Relaxed surfaces of NiPtPb2 (P-3m1)

Miller indices refer to the conventional cell with roughly a = 4.2 Å, c = 5.3 Å. A slab's termination, or an adsorbate's site, needn't be the most stable one. Unless it was free, the lattice is the bulk crystal's, which may come from another functional.

A (10-10) slab (4 Ni, 8 Pb and 4 Pt atoms), relaxed in r2SCAN:
16
Lattice="4.2288 0 0 0 5.2868 0 0 0 27.8483" pbc="T T F"
Pb 0 4.098 7.297
Ni 2.114 0.056 8.503
Pt 2.114 2.687 8.491
Pb 0 1.251 9.613
Pb 2.114 4.081 10.89
Ni 0 0.021 12.11
Pt 0 2.633 12.069
Pb 2.114 1.254 13.345
Pb 0 4.033 14.503
Ni 2.114 5.265 15.738
Pt 2.114 2.654 15.779
Pb 0 1.206 16.958
Pb 2.114 4.035 18.236
Ni 0 5.231 19.345
Pt 0 2.6 19.357
Pb 2.114 1.188 20.552

A (11-20) slab (7 Ni, 14 Pb and 7 Pt atoms), relaxed in r2SCAN:
28
Lattice="5.2868 0 0 0 7.3245 0 0 0 27.1064" pbc="T T F"
Pb 4.065 2.368 7.175
Pb 1.222 4.956 7.175
Ni 0 0 7.397
Pt 2.643 0 7.388
Pt 2.643 3.662 9.249
Ni 0 3.662 9.291
Pb 1.22 1.25 9.36
Pb 4.067 6.074 9.36
Pb 4.034 2.455 11.426
Pb 1.253 4.87 11.426
Ni 0 0 11.477
Pt 2.643 0 11.452
Pb 1.231 1.228 13.553
Ni 0 3.662 13.553
Pt 2.643 3.662 13.553
Pb 4.056 6.096 13.553
Ni 0 0 15.629
Pt 2.643 0 15.654
Pb 4.034 2.455 15.68
Pb 1.253 4.87 15.68
Pb 1.22 1.25 17.747
Pb 4.067 6.074 17.747
Ni 0 3.662 17.816
Pt 2.643 3.662 17.857
Ni 0 0 19.709
Pt 2.643 0 19.718
Pb 4.065 2.368 19.931
Pb 1.222 4.956 19.931

A (20-21) slab (14 Ni, 28 Pb and 14 Pt atoms), relaxed in r2SCAN:
56
Lattice="8.4576 0 0 2.1144 11.1898 0 0 0 26.532" pbc="T T F"
Pb 2.083 4.289 7.485
Pb 6.38 4.294 7.485
Ni 8.459 0.104 7.737
Pt 8.46 2.544 8.201
Pt 4.232 2.618 8.251
Pb 2.243 0.791 8.781
Pb 6.221 0.8 8.781
Pb 6.341 9.049 9.007
Pb 2.121 9.072 8.966
Ni 4.231 5.018 9.066
Ni 8.458 5.016 9.065
Pt 4.205 7.456 9.819
Pt 8.485 7.473 9.829
Pb 2.108 5.731 10.53
Pb 6.352 5.775 10.511
Ni 4.246 9.985 10.609
Ni 8.443 9.996 10.598
Pb 8.456 2.987 10.905
Pb 4.232 3.03 10.971
Pt 2.124 1.276 11.577
Pt 6.336 1.284 11.587
Pb 2.111 10.709 12.137
Pb 6.35 10.712 12.151
Ni 6.355 3.797 12.444
Ni 2.103 3.776 12.451
Pb 4.228 8.007 12.515
Pb 8.458 8.017 12.528
Pt 2.114 6.296 13.266
Pt 6.343 6.294 13.266
Pb 4.229 4.583 14.017
Pb 8.458 4.572 14.004
Ni 2.103 8.793 14.088
Ni 6.355 8.814 14.081
Pb 2.108 1.878 14.381
Pb 6.347 1.881 14.395
Pt 8.465 0.116 14.945
Pt 4.219 0.124 14.955
Pb 4.226 9.56 15.561
Pb 8.459 9.603 15.627
Ni 4.211 2.605 15.923
Ni 8.473 2.594 15.934
Pb 2.105 6.814 16.021
Pb 6.35 6.858 16.002
Pt 4.252 5.134 16.713
Pt 8.43 5.117 16.703
Pb 2.116 3.54 17.525
Ni 4.226 7.571 17.466
Ni 8.457 7.574 17.467
Pb 6.337 3.517 17.566
Pb 0.122 0.6 17.751
Pb 4.101 0.609 17.751
Pt 4.226 9.972 18.281
Pt 8.455 10.046 18.331
Ni 6.342 1.296 18.795
Pb 2.078 8.295 19.047
Pb 6.375 8.301 19.047

A (10-11) slab (10 Ni, 20 Pb and 10 Pt atoms), relaxed in r2SCAN:
40
Lattice="6.77 0 0 -2.6415 8.0345 0 0 0 29.4725" pbc="T T F"
Ni 3.997 8.03 7.724
Pb 1.678 7.278 8.371
Pb 3 3.179 8.458
Pt 1.976 0.629 8.853
Pb -0.44 2.244 8.899
Pt 0.716 4.731 8.907
Pb -1.721 5.986 8.874
Ni 4.111 1.369 10.218
Ni 2.8 5.355 10.232
Pb 1.806 0.591 11.575
Pb 0.488 4.62 11.638
Pt -0.598 2.04 11.717
Pt -1.922 6.042 11.698
Pb 3.744 3.451 11.893
Pb 2.422 7.484 11.863
Ni 1.483 2.707 13.26
Ni 0.155 6.739 13.255
Pb 5.966 1.96 14.514
Pb 4.639 5.977 14.5
Pt 3.551 3.392 14.745
Pt 2.231 7.412 14.728
Pb 2.457 0.809 14.958
Pb 1.142 4.827 14.972
Ni 0.171 0.062 16.213
Ni -1.143 4.065 16.217
Pb 3.36 3.319 17.609
Pb 2.038 7.352 17.579
Pt 2.251 0.73 17.755
Pt 0.934 4.762 17.774
Pb -1.477 6.183 17.835
Pb -0.153 2.178 17.898
Ni 2.982 5.449 19.241
Ni 4.312 1.4 19.255
Pb 2.093 0.525 20.573
Pt -0.323 2.141 20.619
Pb 0.732 4.818 20.599
Pt -1.704 6.073 20.565
Pb 2.782 7.625 21.014
Pb 4.104 3.526 21.101
Ni 1.785 2.774 21.749
